Relaxed structures: Sr2TiPtO6

In Sr2TiPtO6, a fraction x of the Sr atoms was replaced by Ca. Every composition used one cell of 10 atoms with 2 of these sites, and the atoms and the lattice relaxed.

Sr2TiPtO6 (I4/m), relaxed in LDA (Quantum ESPRESSO):
{"group": "I4/m", "cell": {"a": 5.448, "c": 7.819}, "sites": [["O", "4e", 0, 0, 0.2528], ["O", "8h", 0.2081, 0.715, 0.5], ["Pt", "2a", 0, 0, 0], ["Sr", "4d", 0, 0.5, 0.25], ["Ti", "2b", 0, 0, 0.5]]}

Sr2TiPtO6 (I4/m), relaxed in SCAN+rVV10 (VASP):
{"group": "I4/m", "cell": {"a": 5.516, "c": 7.89}, "sites": [["O", "4e", 0, 0, 0.2528], ["O", "8h", 0.2135, 0.7201, 0.5], ["Pt", "2a", 0, 0, 0], ["Sr", "4d", 0, 0.5, 0.25], ["Ti", "2b", 0, 0, 0.5]]}

Sr2TiPtO6 (I4/m), relaxed in r2SCAN0 (our DFT code):
{"group": "I4/m", "cell": {"a": 5.493, "c": 7.835}, "sites": [["O", "4e", 0, 0, 0.253], ["O", "8h", 0.2175, 0.7243, 0.5], ["Pt", "2a", 0, 0, 0], ["Sr", "4d", 0, 0.5, 0.25], ["Ti", "2b", 0, 0, 0.5]]}

SrCaTiPtO6 (I-4), unstable to distortion according to a learned potential, relaxed in PBEsol (our DFT code):
{"group": "I-4", "cell": {"a": 5.437, "c": 7.853}, "sites": [["Ca", "2c", 0, 0.5, 0.25], ["O", "4e", 0, 0, 0.2531], ["O", "8g", 0.1923, 0.6993, 0.4911], ["Pt", "2a", 0, 0, 0], ["Sr", "2d", 0, 0.5, 0.75], ["Ti", "2b", 0, 0, 0.5]]}

SrCaTiPtO6 (I-4), unstable to distortion according to a learned potential, relaxed in r2SCAN (our DFT code):
{"group": "I-4", "cell": {"a": 5.46, "c": 7.888}, "sites": [["Ca", "2c", 0, 0.5, 0.25], ["O", "4e", 0, 0, 0.2532], ["O", "8g", 0.1935, 0.7009, 0.4913], ["Pt", "2a", 0, 0, 0], ["Sr", "2d", 0, 0.5, 0.75], ["Ti", "2b", 0, 0, 0.5]]}

SrCaTiPtO6 (I-4), unstable to distortion according to a learned potential, relaxed in LDA (Quantum ESPRESSO):
{"group": "I-4", "cell": {"a": 5.383, "c": 7.791}, "sites": [["Ca", "2c", 0, 0.5, 0.25], ["O", "4e", 0, 0, 0.253], ["O", "8g", 0.1907, 0.6978, 0.4908], ["Pt", "2a", 0, 0, 0], ["Sr", "2d", 0, 0.5, 0.75], ["Ti", "2b", 0, 0, 0.5]]}

SrCaTiPtO6 (I-4), unstable to distortion according to a learned potential, relaxed in SCAN+rVV10 (VASP):
{"group": "I-4", "cell": {"a": 5.446, "c": 7.873}, "sites": [["Ca", "2c", 0, 0.5, 0.25], ["O", "4e", 0, 0, 0.2528], ["O", "8g", 0.1943, 0.7013, 0.4915], ["Pt", "2a", 0, 0, 0], ["Sr", "2d", 0, 0.5, 0.75], ["Ti", "2b", 0, 0, 0.5]]}

SrCaTiPtO6 (I-4), unstable to distortion according to a learned potential, relaxed in r2SCAN0 (our DFT code):
{"group": "I-4", "cell": {"a": 5.424, "c": 7.82}, "sites": [["Ca", "2c", 0, 0.5, 0.25], ["O", "4e", 0, 0, 0.2531], ["O", "8g", 0.1968, 0.7037, 0.492], ["Pt", "2a", 0, 0, 0], ["Sr", "2d", 0, 0.5, 0.75], ["Ti", "2b", 0, 0, 0.5]]}

Ca2TiPtO6 (I4/m), unstable to distortion according to a learned potential, relaxed in PBEsol (our DFT code):
{"group": "I4/m", "cell": {"a": 5.378, "c": 7.8}, "sites": [["Ca", "4d", 0, 0.5, 0.25], ["O", "4e", 0, 0, 0.2532], ["O", "8h", 0.1815, 0.6885, 0.5], ["Pt", "2a", 0, 0, 0], ["Ti", "2b", 0, 0, 0.5]]}

Ca2TiPtO6 (I4/m), unstable to distortion according to a learned potential, relaxed in r2SCAN (our DFT code):
{"group": "I4/m", "cell": {"a": 5.397, "c": 7.834}, "sites": [["Ca", "4d", 0, 0.5, 0.25], ["O", "4e", 0, 0, 0.2533], ["O", "8h", 0.1823, 0.6897, 0.5], ["Pt", "2a", 0, 0, 0], ["Ti", "2b", 0, 0, 0.5]]}

Ca2TiPtO6 (I4/m), unstable to distortion according to a learned potential, relaxed in LDA (Quantum ESPRESSO):
{"group": "I4/m", "cell": {"a": 5.324, "c": 7.739}, "sites": [["Ca", "4d", 0, 0.5, 0.25], ["O", "4e", 0, 0, 0.2531], ["O", "8h", 0.1798, 0.6869, 0.5], ["Pt", "2a", 0, 0, 0], ["Ti", "2b", 0, 0, 0.5]]}

Ca2TiPtO6 (I4/m), unstable to distortion according to a learned potential, relaxed in SCAN+rVV10 (VASP):
{"group": "I4/m", "cell": {"a": 5.382, "c": 7.832}, "sites": [["Ca", "4d", 0, 0.5, 0.25], ["O", "4e", 0, 0, 0.2529], ["O", "8h", 0.1827, 0.6898, 0.5], ["Pt", "2a", 0, 0, 0], ["Ti", "2b", 0, 0, 0.5]]}

Ca2TiPtO6 (I4/m), unstable to distortion according to a learned potential, relaxed in r2SCAN0 (our DFT code):
{"group": "I4/m", "cell": {"a": 5.362, "c": 7.772}, "sites": [["Ca", "4d", 0, 0.5, 0.25], ["O", "4e", 0, 0, 0.2531], ["O", "8h", 0.1851, 0.692, 0.5], ["Pt", "2a", 0, 0, 0], ["Ti", "2b", 0, 0, 0.5]]}
